Relaxed surfaces of Bi4W2O11Te (P2/c)

Miller indices refer to the conventional cell with roughly a = 18.3 Å, b = 5.5 Å, c = 5.5 Å, beta = 93.1°. A slab's termination, or an adsorbate's site, needn't be the most stable one. Unless it was free, the lattice is the bulk crystal's, which may come from another functional.

A (100) slab (16 Bi, 44 O, 4 Te and 8 W atoms), relaxed in r2SCAN:
72
Lattice="7.8182 0 0 0.0247 7.8182 0 0 0 33.0429" pbc="T T F"
Te 3.471 1.604 7.49
Te 3.485 5.529 7.465
Bi 1.961 3.615 9.105
Bi 1.94 7.456 9.212
Bi 5.505 7.517 9.438
Bi 5.591 3.535 9.472
O 1.7 1.557 10.635
O 5.47 1.623 10.609
O 3.619 3.56 10.577
O 5.508 5.481 10.581
O 3.671 7.446 10.618
O 7.385 7.475 10.61
O 7.416 3.532 10.671
O 1.689 5.554 10.652
Bi 7.728 1.693 11.844
Bi 7.693 5.7 11.829
Bi 3.566 1.77 11.92
Bi 3.77 5.557 11.935
O 1.656 3.027 12.927
O 4.927 3.559 12.946
O 5.457 6.929 12.942
O 1.149 7.439 12.92
O 5.164 1.388 14.437
O 7.262 3.205 14.399
O 1.265 5.297 14.431
O 3.363 7.109 14.469
W 5.526 3.533 14.709
W 1.596 3.561 14.718
W 1.623 7.447 14.707
W 5.512 7.464 14.703
O 7.267 7.491 14.934
O 1.635 1.377 14.955
O 3.333 3.604 14.993
O 5.572 5.278 14.966
O 5.399 2.987 16.517
O 1.038 3.437 16.517
O 1.506 6.892 16.526
O 4.963 7.343 16.526
O 7.029 6.725 18.05
O 0.884 1.134 18.088
O 3.095 2.838 18.109
O 4.79 5.052 18.077
W 0.921 2.883 18.336
W 4.849 2.866 18.34
W 0.948 6.769 18.325
W 4.835 6.796 18.334
O 5.174 1.123 18.606
O 6.999 3.22 18.574
O 1.278 5.032 18.612
O 3.1 7.124 18.644
O 1.395 2.89 20.123
O 4.905 3.401 20.101
O 5.435 6.77 20.097
O 0.887 7.303 20.116
Bi 6.771 0.741 21.123
Bi 6.592 4.772 21.108
Bi 2.609 0.818 21.199
Bi 2.669 4.629 21.214
O 4.867 0.888 22.434
O 0.819 0.955 22.408
O 2.977 2.854 22.433
O 6.691 2.883 22.425
O 0.854 4.775 22.391
O 2.946 6.797 22.372
O 4.854 4.849 22.462
O 6.743 6.77 22.466
Bi 4.857 2.813 23.605
Bi 4.771 6.794 23.57
Bi 0.604 2.873 23.831
Bi 0.582 6.714 23.938
Te 6.866 0.907 25.552
Te 6.877 4.8 25.578

A (100) slab (8 Bi, 22 O, 2 Te and 4 W atoms), relaxed in r2SCAN with the first 18 atoms held:
36
Lattice="5.5196 0 0 0 5.537 0 0 0 31.0504" pbc="T T F"
O 2.858 1.869 12.438
O 2.662 4.638 12.438
W 1.396 0.874 12.718
W 4.124 3.642 12.718
O 0.189 2.135 12.975
O 5.331 4.903 12.975
O 1.703 0.394 14.529
O 3.816 3.163 14.529
O 5.331 1.422 16.083
O 0.189 4.19 16.083
W 4.124 2.683 16.34
W 1.396 5.452 16.34
O 2.662 1.687 16.62
O 2.858 4.456 16.62
O 1.006 0.292 18.114
O 4.514 3.06 18.114
Bi 1.287 2.471 19.169
Bi 4.233 5.24 19.169
Bi 1.502 0.94 7.472
Bi 4.018 3.708 7.472
O 2.823 2.242 8.634
O 0.037 2.295 8.575
O 2.696 5.01 8.634
O 5.483 5.064 8.575
Bi 4.306 1.146 9.987
Bi 1.213 3.915 9.987
O 0.98 0.501 10.894
O 4.539 3.27 10.894
O 2.723 1.278 20.406
O 5.481 1.269 20.405
O 0.038 4.037 20.405
O 2.796 4.047 20.406
Bi 4.074 2.599 21.693
Bi 1.446 5.368 21.693
Te 1.593 2.698 23.807
Te 3.926 5.466 23.807

A (100) slab (8 Bi, 22 O, 2 Te and 4 W atoms), relaxed in r2SCAN with the first 18 atoms held:
36
Lattice="5.5196 0 0 0 5.537 0 0 0 31.0504" pbc="T T F"
O 2.858 1.869 12.438
O 2.662 4.638 12.438
W 1.396 0.874 12.718
W 4.124 3.642 12.718
O 0.189 2.135 12.975
O 5.331 4.903 12.975
O 1.703 0.394 14.529
O 3.816 3.163 14.529
O 5.331 1.422 16.083
O 0.189 4.19 16.083
W 4.124 2.683 16.34
W 1.396 5.452 16.34
O 2.662 1.687 16.62
O 2.858 4.456 16.62
O 1.006 0.292 18.114
O 4.514 3.06 18.114
Bi 1.287 2.471 19.169
Bi 4.233 5.24 19.169
Bi 1.51 0.947 7.419
Bi 4.009 3.715 7.419
O 2.838 2.236 8.595
O 0.059 2.3 8.587
O 2.681 5.004 8.595
O 5.461 5.069 8.587
Bi 4.315 1.127 9.954
Bi 1.204 3.896 9.954
O 0.979 0.5 10.904
O 4.54 3.269 10.904
O 2.724 1.271 20.388
O 5.479 1.272 20.414
O 0.04 4.04 20.414
O 2.796 4.04 20.388
Bi 4.075 2.585 21.692
Bi 1.445 5.353 21.692
Te 1.426 2.696 23.764
Te 4.094 5.465 23.764
